Relaxed structures from a DFT study of Ga on Hf's site next to a vacancy of O in HfZrO4 (Pc)

They can include metastable forms and reference structures, such as a clean host or a free molecule. Learned potentials proposed many of the starting structures, and made any amorphous part.

A periodic cell (GaHf23O95Zr24, charge +2, net moment 1 μB), relaxed in HSE06:
143
Lattice="-5.2703 -10.0914 5.0721 -5.2277 5.0457 -10.1443 5.2845 -5.0457 -10.1443" pbc="T T T"
Zr -0.109 -1.184 -17.747
O -1.374 -4.862 -16.463
O -1.376 0.188 -16.486
O -0.666 -2.18 -15.922
Hf -2.411 -6.224 -15.198
Hf 0.209 -3.871 -15.211
Hf -2.407 -1.164 -15.207
O -1.154 0.185 -13.962
O -3.784 -5.223 -13.937
O -1.139 -4.867 -13.944
O -3.769 -0.172 -13.933
O -4.519 -7.898 -13.443
O -1.868 -7.216 -13.402
O 0.806 -2.867 -13.402
O -4.505 -2.846 -13.414
O -1.837 -2.188 -13.386
Zr 2.571 -3.944 -12.81
Zr -0.081 -1.174 -12.759
Zr -2.754 -8.902 -12.686
Zr -2.745 -3.876 -12.676
Zr -5.353 -6.239 -12.63
Zr -0.124 -6.192 -12.616
Zr -2.731 1.172 -12.648
O -4.007 -10.274 -11.4
O -1.384 -9.881 -11.394
O -4.04 -5.199 -11.383
O -1.457 -4.916 -11.437
O 3.841 -4.89 -11.436
O -4.016 -0.18 -11.383
O -1.347 0.06 -11.398
O 1.242 -4.849 -11.317
O -3.34 -7.879 -10.899
O -5.961 -7.237 -10.855
O -3.26 -2.842 -10.865
O -0.592 -2.425 -10.878
O -5.952 -2.193 -10.885
O -3.325 2.182 -10.872
O -0.681 -7.205 -10.841
Hf -2.426 -11.264 -10.154
Hf -5.051 -8.904 -10.146
Hf 0.194 -8.906 -10.134
Hf -2.446 -6.211 -10.146
Hf 2.817 -6.199 -10.116
Hf -5.067 -3.86 -10.124
Hf -2.476 -1.162 -10.083
Hf -5.067 1.189 -10.132
Ga 0.14 -4.041 -9.955
O -3.802 -10.266 -8.862
O -1.177 -9.93 -8.866
O -3.807 -5.227 -8.865
O -6.435 -4.866 -8.874
O -1.165 -4.872 -8.892
O 4.058 -4.85 -8.885
O -3.79 -0.169 -8.86
O -1.141 0.14 -8.877
O -6.43 0.173 -8.867
O 1.431 -5.273 -8.819
O 0.872 -2.755 -8.723
O -1.911 -12.289 -8.369
O -7.167 -7.244 -8.36
O -4.51 -2.842 -8.361
O -7.165 -2.186 -8.351
O -4.523 -7.929 -8.325
O 0.722 -7.935 -8.325
O -1.902 -7.238 -8.338
O 3.357 -7.233 -8.349
O -1.859 -2.2 -8.343
O -4.534 2.179 -8.325
Zr -0.162 -11.283 -7.594
Zr -2.743 -8.895 -7.603
Zr 2.491 -8.919 -7.6
Zr -5.409 -6.238 -7.603
Zr -0.13 -6.248 -7.59
Zr -8.034 -3.857 -7.597
Zr -2.764 -3.874 -7.606
Zr 2.49 -3.868 -7.619
Zr -5.408 -1.194 -7.586
Zr -0.094 -1.218 -7.621
Zr -2.754 1.196 -7.578
O 1.217 -10.289 -6.32
O -1.365 -9.889 -6.305
O -4.038 -5.258 -6.322
O -9.298 -5.227 -6.325
O 1.23 -5.213 -6.313
O -6.673 -4.881 -6.327
O -1.409 -4.882 -6.341
O -4.034 -0.192 -6.316
O -1.389 0.159 -6.347
O -3.992 -10.497 -6.247
O 1.861 -2.8 -5.919
O -0.716 -2.234 -5.862
O -1.003 -12.402 -5.842
O -3.33 -7.972 -5.794
O 1.933 -7.892 -5.798
O -5.986 -7.289 -5.818
O -0.713 -7.235 -5.786
O -3.358 -2.868 -5.822
O -8.679 -2.813 -5.812
O -6.005 -2.221 -5.823
O -3.327 2.175 -5.784
Hf 0.167 -13.966 -5.079
Hf 0.225 -8.885 -5.068
Hf -7.708 -6.228 -5.063
Hf -2.454 -6.229 -5.068
Hf -5.08 -3.873 -5.06
Hf 0.179 -3.883 -5.058
Hf -2.437 -1.215 -5.113
Hf -5.063 -8.928 -5.049
Hf -2.368 -11.107 -4.926
O -1.17 -9.895 -3.792
O -9.098 -5.221 -3.81
O -3.822 -5.209 -3.803
O -6.462 -4.868 -3.803
O -1.194 -4.876 -3.816
O -3.804 -0.227 -3.788
O -1.197 0.159 -3.831
O -3.791 -10.187 -3.737
O -4.56 -7.873 -3.286
O -7.18 -7.226 -3.268
O -1.923 -7.209 -3.264
O 0.736 -2.869 -3.288
O -4.559 -2.843 -3.277
O -1.889 -2.197 -3.314
O -1.884 -12.255 -3.248
Zr -2.786 -8.841 -2.463
Zr -5.41 -6.206 -2.526
Zr -0.15 -6.217 -2.528
Zr -2.796 -3.841 -2.543
Zr -0.14 -1.21 -2.526
O -4.037 -5.193 -1.252
O -1.418 -4.835 -1.256
O -4.059 -10.255 -1.24
O -1.429 -9.908 -1.25
O -3.402 -2.748 -0.787
O -3.375 -7.868 -0.708
O -5.991 -7.231 -0.742
O -0.727 -2.185 -0.721
Hf -2.476 -11.262 -0.001
Hf -5.095 -8.907 -0.001
Hf -2.45 -6.193 0.01
O -3.838 -10.263 1.276
O -3.836 -5.225 1.27
O -4.59 -7.917 1.818

A periodic cell (GaHf23O95Zr24, charge +1), relaxed in HSE06:
143
Lattice="-5.2703 -10.0914 5.0721 -5.2277 5.0457 -10.1443 5.2845 -5.0457 -10.1443" pbc="T T T"
Zr -0.105 -1.189 -17.751
O -1.367 -4.861 -16.464
O -1.37 0.186 -16.483
O -0.666 -2.189 -15.943
Hf -2.404 -6.215 -15.192
Hf 0.211 -3.865 -15.212
Hf -2.402 -1.158 -15.211
O -3.773 -5.208 -13.929
O -1.127 -4.867 -13.941
O -3.777 -0.167 -13.942
O -1.158 0.171 -13.943
O -4.516 -7.892 -13.444
O -1.864 -7.221 -13.403
O 0.803 -2.861 -13.407
O -4.513 -2.839 -13.413
O -1.867 -2.191 -13.432
Zr 2.555 -3.937 -12.795
Zr -2.752 -8.901 -12.68
Zr -2.744 -3.856 -12.654
Zr -0.119 -1.223 -12.67
Zr -2.734 1.171 -12.659
Zr -5.36 -6.242 -12.626
Zr -0.129 -6.185 -12.599
O -1.496 -4.959 -11.452
O -4.009 -10.281 -11.401
O -1.388 -9.888 -11.391
O -4.062 -5.209 -11.376
O 3.822 -4.888 -11.425
O -4 -0.183 -11.398
O -1.34 0.143 -11.393
O 1.197 -4.773 -11.291
O -3.346 -7.891 -10.896
O -5.962 -7.244 -10.854
O -3.324 -2.853 -10.854
O -0.653 -2.292 -10.906
O -5.971 -2.192 -10.891
O -3.322 2.194 -10.879
O -0.69 -7.221 -10.839
Hf -2.439 -11.267 -10.145
Hf -5.06 -8.927 -10.132
Hf 0.192 -8.906 -10.129
Hf -2.457 -6.224 -10.138
Hf 2.806 -6.191 -10.097
Hf -5.077 -3.857 -10.127
Ga -0.007 -3.845 -10.059
Hf -2.393 -1.207 -10.127
Hf -5.046 1.178 -10.134
O -3.801 -10.26 -8.863
O -1.176 -9.93 -8.865
O -3.812 -5.229 -8.862
O -6.443 -4.867 -8.867
O 4.07 -4.851 -8.881
O -1.16 -4.843 -8.929
O -3.772 -0.186 -8.872
O -1.129 0.146 -8.87
O -6.421 0.168 -8.872
O 1.476 -5.323 -8.78
O 0.837 -2.814 -8.629
O -1.915 -12.285 -8.355
O 3.379 -7.253 -8.358
O -7.163 -7.24 -8.353
O -7.165 -2.185 -8.352
O -4.522 -7.918 -8.325
O 0.725 -7.94 -8.327
O -1.895 -7.224 -8.333
O -4.527 -2.859 -8.342
O -1.864 -2.2 -8.34
O -4.519 2.175 -8.333
Zr -0.154 -11.278 -7.596
Zr -2.754 -8.902 -7.604
Zr 2.496 -8.918 -7.6
Zr -5.406 -6.231 -7.598
Zr -0.115 -6.217 -7.625
Zr -8.035 -3.854 -7.596
Zr -2.768 -3.873 -7.612
Zr 2.469 -3.874 -7.631
Zr -5.394 -1.191 -7.594
Zr -0.088 -1.226 -7.624
Zr -2.749 1.174 -7.596
O -1.402 -4.869 -6.357
O -3.943 -10.419 -6.273
O 1.227 -10.29 -6.317
O -1.337 -9.865 -6.308
O -9.306 -5.216 -6.322
O -4.034 -5.245 -6.321
O 1.225 -5.205 -6.309
O -6.676 -4.872 -6.322
O -4.029 -0.192 -6.313
O -1.391 0.165 -6.338
O 1.868 -2.804 -5.899
O -0.989 -12.387 -5.846
O -3.323 -7.946 -5.79
O 1.938 -7.887 -5.811
O -5.968 -7.26 -5.798
O -0.697 -7.213 -5.784
O -3.351 -2.864 -5.816
O -8.674 -2.809 -5.807
O -6 -2.215 -5.821
O -0.714 -2.221 -5.85
O -3.322 2.17 -5.784
Hf 0.167 -13.958 -5.074
Hf -5.056 -8.922 -5.055
Hf 0.236 -8.865 -5.073
Hf -7.703 -6.227 -5.058
Hf -2.441 -6.22 -5.077
Hf -5.079 -3.866 -5.056
Hf 0.181 -3.877 -5.063
Hf -2.434 -1.209 -5.106
Hf -2.348 -11.077 -4.942
O -1.164 -9.882 -3.792
O -9.091 -5.216 -3.808
O -3.82 -5.209 -3.801
O -6.458 -4.867 -3.798
O -1.195 -4.866 -3.818
O -3.802 -0.23 -3.772
O -1.199 0.165 -3.818
O -3.787 -10.198 -3.744
O -1.891 -12.254 -3.273
O -4.558 -7.879 -3.273
O -7.176 -7.228 -3.266
O -1.927 -7.204 -3.266
O 0.732 -2.861 -3.287
O -4.561 -2.84 -3.275
O -1.892 -2.195 -3.308
Zr -2.789 -8.838 -2.464
Zr -5.412 -6.21 -2.521
Zr -0.15 -6.21 -2.53
Zr -2.8 -3.838 -2.543
Zr -0.147 -1.212 -2.513
O -1.415 -4.832 -1.258
O -4.06 -10.255 -1.242
O -1.439 -9.911 -1.249
O -4.036 -5.187 -1.249
O -3.412 -2.729 -0.797
O -3.378 -7.868 -0.707
O -5.986 -7.227 -0.73
O -0.722 -2.189 -0.718
Hf -2.476 -11.266 0.004
Hf -5.1 -8.911 0.001
Hf -2.448 -6.194 0.008
O -3.839 -10.261 1.278
O -3.832 -5.227 1.271
O -4.589 -7.914 1.82

A periodic cell (GaHf23O95Zr24, charge -1), relaxed in HSE06:
143
Lattice="-5.2703 -10.0914 5.0721 -5.2277 5.0457 -10.1443 5.2845 -5.0457 -10.1443" pbc="T T T"
Zr -0.055 -1.146 -17.833
O -1.488 -4.999 -16.604
O -1.365 -0.016 -16.462
O -3.246 -2.86 -15.925
Hf -2.401 -6.189 -15.229
Hf -2.501 -1.166 -15.142
Ga -0.159 -3.24 -15.039
O -3.815 -5.235 -13.955
O -1.194 -4.775 -14.008
O -3.818 -0.168 -13.942
O -1.185 0.192 -13.943
O -4.51 -7.916 -13.416
O -1.883 -7.183 -13.403
O -4.507 -2.855 -13.435
O 0.708 -2.852 -13.293
O -1.926 -2.137 -13.348
Zr -2.731 -8.872 -12.671
Zr -5.376 -6.235 -12.679
Zr -0.1 -6.15 -12.749
Zr -2.747 -3.883 -12.692
Zr 2.47 -3.889 -12.702
Zr -2.76 1.202 -12.667
Zr -0.135 -1.15 -12.622
O -4.037 -10.278 -11.409
O -1.398 -9.911 -11.404
O -4.001 -5.235 -11.404
O 1.239 -5.234 -11.366
O 3.863 -4.858 -11.403
O -1.363 -4.844 -11.424
O -4.013 -0.186 -11.421
O -1.394 0.202 -11.386
O -3.321 -7.904 -10.86
O -5.969 -7.301 -10.9
O -0.691 -7.229 -10.878
O -3.313 -2.861 -10.852
O -5.95 -2.204 -10.894
O -3.325 2.202 -10.886
O 1.943 -2.861 -10.84
O -0.684 -2.162 -10.817
Hf 0.19 -8.903 -10.151
Hf -2.402 -6.216 -10.155
Hf -5.058 1.165 -10.155
Hf -2.433 -11.297 -10.143
Hf -5.05 -8.937 -10.127
Hf 2.827 -6.22 -10.132
Hf -5.039 -3.858 -10.122
Hf 0.213 -3.856 -10.129
Hf -2.439 -1.166 -10.121
O -3.816 -10.283 -8.872
O -1.181 -9.897 -8.871
O -3.795 -5.229 -8.875
O -6.419 -4.889 -8.883
O -1.169 -4.868 -8.886
O 4.095 -4.843 -8.877
O -3.824 -0.144 -8.911
O -6.439 0.19 -8.915
O -1.179 0.167 -8.866
O 1.47 -5.222 -8.848
O -7.151 -2.212 -8.385
O -4.541 2.192 -8.357
O -1.915 -12.276 -8.342
O -4.54 -7.923 -8.342
O 0.719 -7.905 -8.343
O -7.158 -7.222 -8.333
O -1.912 -7.221 -8.339
O 3.382 -7.209 -8.285
O -4.535 -2.868 -8.318
O 0.737 -2.88 -8.302
O -1.908 -2.18 -8.326
Zr -0.15 -11.273 -7.614
Zr -2.765 -8.908 -7.603
Zr 2.494 -8.929 -7.627
Zr -5.385 -6.227 -7.6
Zr -0.14 -6.227 -7.608
Zr -8.011 -3.852 -7.605
Zr -2.777 -3.852 -7.587
Zr 2.497 -3.874 -7.571
Zr -0.146 -1.175 -7.597
Zr -5.378 -1.133 -7.548
Zr -2.826 1.172 -7.521
O -3.875 -0.346 -6.413
O -4.032 -10.262 -6.313
O 1.177 -10.244 -6.339
O -1.423 -9.911 -6.327
O -9.283 -5.223 -6.329
O -4.027 -5.245 -6.33
O 1.208 -5.228 -6.311
O -6.651 -4.872 -6.333
O -1.399 -4.871 -6.34
O -1.342 0.222 -6.316
O -0.707 -12.268 -5.789
O -3.338 -7.9 -5.795
O -5.96 -7.237 -5.789
O -0.699 -7.241 -5.805
O 1.942 -2.892 -5.766
O -8.59 -2.84 -5.808
O -5.953 -2.208 -5.773
O -0.707 -2.179 -5.8
O -3.368 2.229 -5.815
O -3.299 -2.921 -5.731
Hf 0.194 -13.941 -5.096
Hf -2.448 -11.276 -5.061
Hf 0.173 -8.923 -5.07
Hf -7.687 -6.23 -5.062
Hf -2.448 -6.219 -5.074
Hf -5.062 -3.869 -5.055
Hf 0.153 -3.85 -5.069
Hf -2.481 -1.139 -5.074
Hf -5.079 -8.912 -5.039
O -3.817 -10.274 -3.794
O -1.191 -9.916 -3.802
O -9.076 -5.219 -3.806
O -3.829 -5.249 -3.8
O -6.46 -4.856 -3.799
O -1.2 -4.877 -3.815
O -1.189 0.174 -3.803
O -3.778 -0.26 -3.723
O -1.921 -12.278 -3.253
O -7.172 -7.231 -3.267
O -1.919 -7.239 -3.279
O 0.706 -2.864 -3.265
O -4.546 -7.923 -3.248
O -4.565 -2.883 -3.235
O -1.898 -2.204 -3.241
Zr -2.774 -8.916 -2.52
Zr -5.424 -6.234 -2.524
Zr -0.168 -6.234 -2.532
Zr -2.797 -3.856 -2.536
Zr -0.166 -1.18 -2.524
O -4.013 -10.3 -1.252
O -1.395 -9.929 -1.255
O -4.049 -5.226 -1.258
O -1.411 -4.867 -1.278
O -3.346 -7.91 -0.729
O -5.963 -7.225 -0.703
O -3.329 -2.867 -0.692
O -0.715 -2.168 -0.693
Hf -2.45 -11.27 0.008
Hf -5.077 -8.926 0.005
Hf -2.452 -6.223 0.004
O -3.824 -10.271 1.268
O -3.843 -5.243 1.262
O -4.57 -7.92 1.819

A periodic cell (GaHf23O95Zr24, charge +2, net moment 1 μB), relaxed in DD-r2SCAN (20.5% exact exchange):
143
Lattice="-5.2573 -10.0683 5.0593 -5.2122 5.0342 -10.1186 5.2723 -5.0342 -10.1186" pbc="T T T"
Zr -0.102 -1.182 -17.702
O -1.356 -4.849 -16.416
O -1.359 0.19 -16.443
O -0.654 -2.173 -15.867
Hf -2.398 -6.21 -15.157
Hf 0.216 -3.866 -15.17
Hf -2.396 -1.162 -15.169
O -3.775 -5.221 -13.901
O -1.134 -4.851 -13.905
O -3.761 -0.183 -13.899
O -1.154 0.19 -13.928
O -4.509 -7.892 -13.401
O -1.863 -7.19 -13.354
O -4.495 -2.855 -13.366
O 0.803 -2.869 -13.36
O -1.836 -2.176 -13.342
Zr 2.574 -3.929 -12.771
Zr -2.741 -8.884 -12.654
Zr -0.076 -1.172 -12.729
Zr -5.331 -6.225 -12.596
Zr -0.111 -6.177 -12.579
Zr -2.73 -3.871 -12.641
Zr -2.717 1.165 -12.614
O -3.984 -10.255 -11.372
O -1.367 -9.855 -11.365
O -4.012 -5.193 -11.351
O -1.432 -4.894 -11.395
O 3.846 -4.884 -11.407
O -3.993 -0.185 -11.352
O -1.331 0.06 -11.365
O 1.252 -4.839 -11.281
O -3.323 -7.865 -10.858
O -5.936 -7.218 -10.811
O -0.671 -7.185 -10.797
O -3.245 -2.842 -10.824
O -0.584 -2.425 -10.844
O -5.928 -2.185 -10.842
O -3.308 2.17 -10.83
Hf -2.414 -11.237 -10.13
Hf -5.033 -8.888 -10.12
Hf 0.198 -8.89 -10.107
Hf -2.433 -6.197 -10.117
Hf 2.812 -6.183 -10.091
Hf -5.047 -3.855 -10.098
Hf -2.465 -1.16 -10.057
Hf -5.049 1.182 -10.103
Ga 0.137 -4.043 -9.935
O -1.163 -4.855 -8.865
O -6.42 -4.849 -8.853
O 4.042 -4.833 -8.865
O -1.14 0.143 -8.855
O -3.793 -10.25 -8.845
O -1.176 -9.901 -8.845
O 1.42 -5.271 -8.801
O -3.799 -5.225 -8.843
O -3.782 -0.179 -8.838
O -6.416 0.178 -8.845
O 0.876 -2.758 -8.713
O -1.906 -12.251 -8.344
O -4.515 -7.926 -8.291
O 0.717 -7.931 -8.293
O -7.152 -7.22 -8.329
O -1.902 -7.214 -8.304
O 3.344 -7.208 -8.317
O -4.5 -2.849 -8.328
O -7.148 -2.172 -8.318
O -1.851 -2.191 -8.316
O -4.525 2.16 -8.291
Zr -0.154 -11.257 -7.576
Zr -2.731 -8.882 -7.581
Zr 2.49 -8.902 -7.578
Zr -5.389 -6.225 -7.584
Zr -0.126 -6.237 -7.569
Zr -8.006 -3.852 -7.578
Zr -2.751 -3.87 -7.584
Zr 2.485 -3.864 -7.602
Zr -5.387 -1.191 -7.566
Zr -0.085 -1.219 -7.601
Zr -2.74 1.189 -7.558
O 1.225 -10.272 -6.3
O -1.351 -9.873 -6.285
O -4.015 -5.251 -6.304
O -9.259 -5.221 -6.308
O 1.237 -5.206 -6.297
O -6.642 -4.868 -6.31
O -1.394 -4.872 -6.32
O -4.01 -0.197 -6.296
O -1.372 0.158 -6.33
O -3.971 -10.476 -6.234
O 1.859 -2.797 -5.896
O -1.004 -12.384 -5.821
O -3.313 -7.959 -5.765
O 1.934 -7.879 -5.769
O -5.964 -7.271 -5.791
O -0.704 -7.22 -5.757
O -3.341 -2.867 -5.794
O -8.651 -2.811 -5.784
O -5.983 -2.215 -5.795
O -0.708 -2.23 -5.837
O -3.309 2.164 -5.756
Hf 0.17 -13.942 -5.066
Hf 0.227 -8.871 -5.051
Hf -2.444 -6.217 -5.053
Hf -2.426 -1.211 -5.097
Hf -5.047 -8.911 -5.036
Hf -7.683 -6.214 -5.049
Hf -5.063 -3.869 -5.047
Hf 0.182 -3.88 -5.043
Hf -2.362 -11.089 -4.912
O -1.171 -9.869 -3.783
O -9.079 -5.22 -3.803
O -3.815 -5.207 -3.794
O -6.449 -4.852 -3.796
O -1.194 -4.86 -3.805
O -3.793 -0.231 -3.775
O -1.194 0.163 -3.823
O -3.784 -10.172 -3.73
O -4.551 -7.868 -3.267
O 0.732 -2.877 -3.269
O -4.55 -2.847 -3.259
O -1.885 -2.186 -3.296
O -1.881 -12.218 -3.224
O -7.165 -7.2 -3.25
O -1.921 -7.185 -3.244
Zr -2.773 -8.826 -2.458
Zr -5.39 -6.193 -2.519
Zr -0.144 -6.204 -2.519
Zr -2.783 -3.838 -2.536
Zr -0.134 -1.209 -2.52
O -4.036 -10.237 -1.237
O -1.412 -9.884 -1.244
O -4.015 -5.186 -1.246
O -1.403 -4.823 -1.25
O -3.39 -2.745 -0.776
O -3.357 -7.857 -0.693
O -5.967 -7.213 -0.729
O -0.72 -2.18 -0.704
Hf -2.466 -11.237 0
Hf -5.078 -8.891 -0.001
Hf -2.441 -6.181 0.011
O -3.831 -10.25 1.27
O -3.831 -5.224 1.266
O -4.582 -7.912 1.824

A periodic cell (GaHf23O95Zr24, charge +1), relaxed in DD-r2SCAN (20.5% exact exchange):
143
Lattice="-5.2573 -10.0683 5.0593 -5.2122 5.0342 -10.1186 5.2723 -5.0342 -10.1186" pbc="T T T"
Zr -0.101 -1.19 -17.706
O -1.352 -4.85 -16.418
O -1.356 0.186 -16.441
O -0.658 -2.185 -15.891
Hf -2.394 -6.203 -15.15
Hf 0.215 -3.862 -15.17
Hf -2.394 -1.157 -15.173
O -3.765 -5.207 -13.894
O -1.126 -4.853 -13.902
O -3.771 -0.179 -13.908
O -1.16 0.175 -13.911
O -4.508 -7.887 -13.403
O -1.861 -7.196 -13.356
O 0.798 -2.865 -13.367
O -4.505 -2.849 -13.366
O -1.867 -2.18 -13.391
Zr 2.555 -3.924 -12.757
Zr -2.741 -8.884 -12.648
Zr -5.34 -6.229 -12.593
Zr -0.118 -6.173 -12.562
Zr -2.73 -3.851 -12.619
Zr -0.115 -1.221 -12.639
Zr -2.723 1.163 -12.626
O -3.988 -10.264 -11.372
O -1.373 -9.864 -11.362
O -1.473 -4.939 -11.409
O 3.825 -4.883 -11.397
O -3.979 -0.191 -11.366
O -1.327 0.143 -11.363
O -4.036 -5.204 -11.345
O 1.205 -4.764 -11.253
O -3.331 -7.879 -10.856
O -0.649 -2.29 -10.873
O -5.941 -7.227 -10.812
O -0.683 -7.203 -10.796
O -3.31 -2.853 -10.813
O -5.949 -2.188 -10.849
O -3.308 2.182 -10.839
Hf -2.43 -11.242 -10.121
Hf -5.044 -8.912 -10.106
Hf 0.194 -8.892 -10.103
Hf -2.446 -6.211 -10.11
Hf 2.799 -6.177 -10.073
Hf -5.06 -3.854 -10.1
Hf -2.384 -1.205 -10.101
Hf -5.031 1.169 -10.106
Ga -0.014 -3.845 -10.04
O -1.159 -4.828 -8.903
O 4.053 -4.836 -8.861
O -6.409 0.171 -8.85
O -3.795 -10.247 -8.844
O -1.177 -9.902 -8.844
O 1.466 -5.324 -8.76
O -3.806 -5.227 -8.841
O -6.43 -4.852 -8.846
O -3.766 -0.198 -8.85
O -1.13 0.148 -8.848
O 0.835 -2.819 -8.616
O -1.913 -12.249 -8.329
O -4.516 -7.915 -8.293
O 0.718 -7.937 -8.295
O -7.15 -7.217 -8.322
O -1.897 -7.202 -8.3
O 3.365 -7.231 -8.329
O -4.52 -2.867 -8.31
O -7.15 -2.173 -8.32
O -1.861 -2.191 -8.312
O -4.512 2.154 -8.3
Zr -0.149 -11.253 -7.578
Zr -2.744 -8.889 -7.583
Zr 2.493 -8.903 -7.579
Zr -5.389 -6.22 -7.579
Zr -0.113 -6.208 -7.604
Zr -8.009 -3.85 -7.578
Zr -2.756 -3.87 -7.591
Zr 2.463 -3.871 -7.614
Zr -5.375 -1.19 -7.573
Zr -0.082 -1.229 -7.605
Zr -2.737 1.165 -7.576
O -3.926 -10.401 -6.258
O 1.232 -10.274 -6.297
O -1.327 -9.85 -6.29
O -9.269 -5.212 -6.305
O -4.013 -5.24 -6.304
O 1.23 -5.199 -6.291
O -6.649 -4.861 -6.305
O -1.389 -4.86 -6.336
O -4.009 -0.199 -6.293
O -1.376 0.162 -6.321
O 1.864 -2.803 -5.877
O -0.992 -12.371 -5.825
O -3.309 -7.936 -5.762
O 1.936 -7.876 -5.784
O -5.948 -7.243 -5.771
O -0.691 -7.2 -5.756
O -3.338 -2.864 -5.788
O -8.648 -2.808 -5.781
O -5.98 -2.211 -5.794
O -0.709 -2.218 -5.826
O -3.308 2.159 -5.758
Hf 0.167 -13.935 -5.062
Hf 0.236 -8.853 -5.056
Hf -2.434 -6.21 -5.062
Hf -2.426 -1.207 -5.09
Hf -5.042 -8.907 -5.041
Hf -7.681 -6.214 -5.045
Hf -5.064 -3.863 -5.044
Hf 0.181 -3.875 -5.049
Hf -2.345 -11.06 -4.929
O -1.168 -9.858 -3.784
O -9.074 -5.215 -3.801
O -3.816 -5.208 -3.793
O -6.447 -4.852 -3.79
O -1.198 -4.853 -3.809
O -3.794 -0.236 -3.758
O -1.198 0.166 -3.811
O -3.783 -10.185 -3.738
O -1.89 -12.22 -3.252
O -4.551 -7.874 -3.254
O 0.725 -2.87 -3.27
O -4.553 -2.846 -3.259
O -1.889 -2.186 -3.292
O -7.163 -7.205 -3.248
O -1.927 -7.181 -3.246
Zr -2.778 -8.825 -2.459
Zr -5.395 -6.198 -2.515
Zr -0.146 -6.199 -2.522
Zr -2.788 -3.836 -2.537
Zr -0.143 -1.213 -2.508
O -1.403 -4.822 -1.252
O -4.04 -10.239 -1.239
O -1.424 -9.889 -1.244
O -4.016 -5.182 -1.244
O -3.403 -2.726 -0.789
O -3.363 -7.859 -0.692
O -5.965 -7.211 -0.717
O -0.717 -2.186 -0.703
Hf -2.469 -11.242 0.004
Hf -5.085 -8.897 0.001
Hf -2.441 -6.182 0.009
O -3.835 -10.249 1.272
O -3.829 -5.226 1.267
O -4.583 -7.91 1.825
